Relaxed structures: R-3m Sb2Te3(0001) on Cmcm Ta3N5(001)

5 cells of Sb2Te3(0001) on 4 of Ta3N5(001), with [10-10] along [310]; the film is strained by +4.4% and −4.3% in the plane and +0.1% along its normal. The learned potential PET-MAD placed the film on the substrate, for up to three pairs of terminations. DFT then relaxed up to 6 Å on each side of the interface, with the rest of the substrate held and the rest of the film rigid, and the same atoms of each slab alone.

The interface (100 N, 30 Sb, 60 Ta and 45 Te atoms), relaxed in r2SCAN+rVV10:
235
Lattice="5.811 5.1202 0 -3.874 10.2404 0 0 0 69.12" pbc="T T F"
N 1.934 2.02 6.996
N -0.003 7.14 6.996
N 3.871 7.14 6.996
N 1.934 12.26 6.996
Ta -0.003 1.461 7.261
Ta -1.94 6.581 7.261
Ta 1.934 6.581 7.261
Ta -0.003 11.702 7.261
N 1.935 4.817 7.718
N -0.002 9.937 7.718
N 3.872 9.937 7.718
N 1.935 15.057 7.718
Ta 1.936 3.241 8.821
Ta -0.001 8.361 8.821
Ta 3.873 8.361 8.821
Ta 1.936 13.481 8.821
N -0.001 2.507 8.931
N -1.938 7.627 8.931
N 1.936 7.627 8.931
N -0.001 12.748 8.931
N 1.939 4.658 10.329
N 0.002 9.778 10.329
N 3.876 9.778 10.329
N 1.939 14.898 10.329
N 1.937 1.987 10.733
N -0.001 7.107 10.733
N 3.874 7.107 10.733
N 1.937 12.227 10.733
Ta 0.002 1.381 10.93
Ta -1.935 6.501 10.93
Ta 1.94 6.501 10.93
Ta 0.003 11.621 10.93
Ta 1.937 3.752 12.143
Ta 0 8.872 12.143
Ta 3.874 8.872 12.143
Ta 1.937 13.992 12.143
N 0 3.158 12.283
N -1.937 8.278 12.283
N 1.937 8.278 12.283
N 0 13.398 12.283
N 0 0.482 12.75
N -1.937 5.602 12.75
N 1.937 5.602 12.75
N 0 10.722 12.75
Ta 0 2.016 14.094
N 1.937 2.694 14.094
Ta -1.937 7.137 14.094
Ta 1.937 7.137 14.094
N 0 7.814 14.094
N 3.874 7.814 14.094
Ta 0 12.257 14.094
N 1.937 12.934 14.094
N 0 0.482 15.438
N -1.937 5.602 15.438
N 1.937 5.602 15.438
N 0 10.722 15.438
N 0 3.158 15.906
N -1.937 8.278 15.906
N 1.937 8.278 15.906
N 0 13.398 15.906
Ta 1.937 3.752 16.046
Ta 0 8.872 16.046
Ta 3.874 8.872 16.046
Ta 1.937 13.992 16.046
Ta 0 1.369 17.279
Ta -1.937 6.489 17.279
Ta 1.937 6.489 17.279
Ta 0 11.609 17.279
N 1.937 1.963 17.419
N 0 7.083 17.419
N 3.874 7.083 17.419
N 1.937 12.203 17.419
N 1.937 4.639 17.886
N 0 9.759 17.886
N 3.874 9.759 17.886
N 1.937 14.879 17.886
N 0 2.426 19.23
Ta 1.937 3.104 19.23
N -1.937 7.547 19.23
N 1.937 7.547 19.23
Ta 0 8.224 19.23
Ta 3.874 8.224 19.23
N 0 12.667 19.23
Ta 1.937 13.344 19.23
N 1.937 4.639 20.574
N 0 9.759 20.574
N 3.874 9.759 20.574
N 1.937 14.879 20.574
N 1.937 1.963 21.042
N 0 7.083 21.042
N 3.874 7.083 21.042
N 1.937 12.203 21.042
Ta 0 1.369 21.182
Ta -1.937 6.489 21.182
Ta 1.937 6.489 21.182
Ta 0 11.609 21.182
Ta 1.937 3.752 22.415
Ta 0 8.872 22.415
Ta 3.874 8.872 22.415
Ta 1.937 13.992 22.415
N 0 3.158 22.555
N -1.937 8.278 22.555
N 1.937 8.278 22.555
N 0 13.398 22.555
N 0 0.482 23.022
N -1.937 5.602 23.022
N 1.937 5.602 23.022
N 0 10.722 23.022
Ta 0 2.016 24.366
N 1.937 2.694 24.366
Ta -1.937 7.137 24.366
Ta 1.937 7.137 24.366
N 0 7.814 24.366
N 3.874 7.814 24.366
Ta 0 12.257 24.366
N 1.937 12.934 24.366
N 0 0.482 25.71
N -1.937 5.602 25.71
N 1.937 5.602 25.71
N 0 10.722 25.71
N 0 3.158 26.178
N -1.937 8.278 26.178
N 1.937 8.278 26.178
N 0 13.398 26.178
Ta 1.937 3.752 26.318
Ta 0 8.872 26.318
Ta 3.874 8.872 26.318
Ta 1.937 13.992 26.318
Ta 0 1.386 27.522
Ta -1.938 6.509 27.523
Ta 1.942 6.511 27.521
Ta -0.011 11.627 27.523
N 1.934 1.981 27.718
N 0.002 7.098 27.721
N 3.875 7.101 27.722
N 1.933 12.216 27.72
N 1.932 4.658 28.141
N -0.003 9.773 28.135
N 3.876 9.777 28.14
N 1.927 14.892 28.128
N 0.009 2.49 29.524
N -1.942 7.592 29.515
N 1.943 7.598 29.521
N -0.015 12.724 29.52
Ta 1.94 3.246 29.614
Ta -0.008 8.33 29.595
Ta 3.89 8.351 29.609
Ta 1.927 13.443 29.586
N 1.968 15.004 30.739
N 1.952 4.765 30.83
N -0.001 9.874 30.78
N 3.876 9.872 30.828
Ta 0.013 1.406 31.211
Ta -1.945 6.541 31.216
Ta 1.943 6.566 31.212
Ta -0.005 11.647 31.219
N 1.926 1.992 31.404
N -0.002 7.099 31.363
N 3.891 7.1 31.364
N 1.918 12.229 31.374
Te 0.67 3.955 33.846
Te 5.08 5.055 33.9
Te 2.156 7.963 33.949
Te -2.019 6.953 34.141
Te -0.371 11.109 34.126
Sb 4.573 7.396 35.55
Sb 2.919 3.302 35.647
Sb 0.384 6.31 35.674
Sb -2.431 9.477 35.74
Sb 1.905 10.461 35.864
Te 1.211 1.681 37.597
Te 1.566 12.915 37.615
Te 2.803 5.758 37.726
Te 0.047 8.8 37.727
Te -1.474 4.715 37.788
Sb 0.924 4.127 39.683
Sb 5.185 5.151 39.683
Sb -1.788 7.199 39.683
Sb 2.474 8.223 39.683
Sb -0.238 11.295 39.683
Te 3.268 3.465 41.378
Te 0.557 6.538 41.378
Te 4.818 7.562 41.378
Te -2.155 9.61 41.378
Te 2.106 10.634 41.378
Te 1.211 1.639 44.43
Te -1.501 4.711 44.43
Te 2.761 5.735 44.43
Te 0.049 8.808 44.43
Te 1.598 12.904 44.43
Sb 0.842 4.049 46.124
Sb 5.103 5.073 46.124
Sb -1.87 7.121 46.124
Sb 2.391 8.145 46.124
Sb -0.32 11.217 46.124
Te 3.207 3.405 48.097
Te 0.495 6.477 48.097
Te 4.756 7.501 48.097
Te -2.217 9.549 48.097
Te 2.044 10.573 48.097
Sb 1.311 1.738 50.069
Sb -1.401 4.81 50.069
Sb 2.861 5.834 50.069
Sb 0.149 8.906 50.069
Sb 1.699 13.002 50.069
Te 0.944 4.148 51.765
Te 5.206 5.172 51.765
Te -1.768 7.22 51.765
Te 2.494 8.244 51.765
Te -0.218 11.316 51.765
Te 3.148 3.346 54.816
Te 0.436 6.418 54.816
Te 4.698 7.442 54.816
Te -2.276 9.49 54.816
Te 1.986 10.514 54.816
Sb 1.229 1.66 56.51
Sb -1.483 4.732 56.51
Sb 2.779 5.756 56.51
Sb 0.067 8.828 56.51
Sb 1.617 12.924 56.51
Te 0.938 4.132 58.473
Te 5.199 5.156 58.473
Te -1.774 7.204 58.473
Te 2.487 8.229 58.473
Te -0.224 11.301 58.473
Sb -0.926 2.49 60.447
Sb 3.336 3.515 60.447
Sb 0.624 6.587 60.447
Sb -2.088 9.659 60.447
Sb 2.174 10.683 60.447
Te 1.44 1.847 62.134
Te -1.272 4.919 62.134
Te 2.989 5.943 62.134
Te 0.278 9.015 62.134
Te 1.827 13.112 62.134

The strained slab of R-3m Sb2Te3(0001) alone (30 Sb and 45 Te atoms), relaxed in r2SCAN+rVV10:
75
Lattice="5.811 5.1202 0 -3.874 10.2404 0 0 0 43.2" pbc="T T F"
Te 0.706 3.938 7.563
Te 4.965 4.962 7.564
Te -2.006 7.01 7.565
Te 2.253 8.033 7.561
Te -0.456 11.105 7.563
Sb 4.618 7.391 9.249
Sb 1.908 10.461 9.249
Sb 3.071 3.293 9.251
Sb 0.358 6.368 9.251
Sb -2.354 9.439 9.25
Te 1.206 1.652 11.226
Te -1.506 4.726 11.226
Te 2.756 5.75 11.225
Te 0.045 8.822 11.226
Te 1.593 12.918 11.226
Sb 0.912 4.125 13.188
Sb 5.174 5.149 13.188
Sb -1.8 7.197 13.188
Sb 2.462 8.221 13.188
Sb -0.25 11.293 13.188
Te 3.257 3.463 14.883
Te 0.545 6.535 14.883
Te 4.806 7.559 14.883
Te -2.167 9.607 14.883
Te 2.095 10.631 14.883
Te 1.199 1.637 17.935
Te -1.513 4.709 17.935
Te 2.749 5.733 17.935
Te 0.037 8.805 17.935
Te 1.587 12.901 17.935
Sb 0.83 4.046 19.629
Sb 5.091 5.071 19.629
Sb -1.882 7.119 19.629
Sb 2.38 8.143 19.629
Sb -0.332 11.215 19.629
Te 3.195 3.402 21.602
Te 0.483 6.474 21.602
Te 4.744 7.498 21.602
Te -2.229 9.546 21.602
Te 2.033 10.57 21.602
Sb 1.3 1.735 23.575
Sb -1.412 4.807 23.575
Sb 2.849 5.831 23.575
Sb 0.137 8.903 23.575
Sb 1.687 13 23.575
Te 0.932 4.146 25.27
Te 5.194 5.17 25.27
Te -1.78 7.218 25.27
Te 2.482 8.242 25.27
Te -0.23 11.314 25.27
Te 3.136 3.344 28.322
Te 0.424 6.416 28.322
Te 4.686 7.44 28.322
Te -2.288 9.488 28.322
Te 1.974 10.512 28.322
Sb 1.217 1.657 30.016
Sb -1.495 4.729 30.016
Sb 2.767 5.753 30.016
Sb 0.055 8.825 30.016
Sb 1.605 12.922 30.016
Te 0.926 4.13 31.979
Te 5.187 5.154 31.979
Te -1.786 7.202 31.979
Te 2.476 8.226 31.979
Te -0.236 11.298 31.979
Sb -0.937 2.488 33.952
Sb 3.324 3.512 33.952
Sb 0.612 6.584 33.952
Sb -2.1 9.656 33.952
Sb 2.162 10.68 33.952
Te 1.428 1.845 35.639
Te -1.284 4.917 35.639
Te 2.978 5.941 35.639
Te 0.266 9.013 35.639
Te 1.815 13.109 35.639
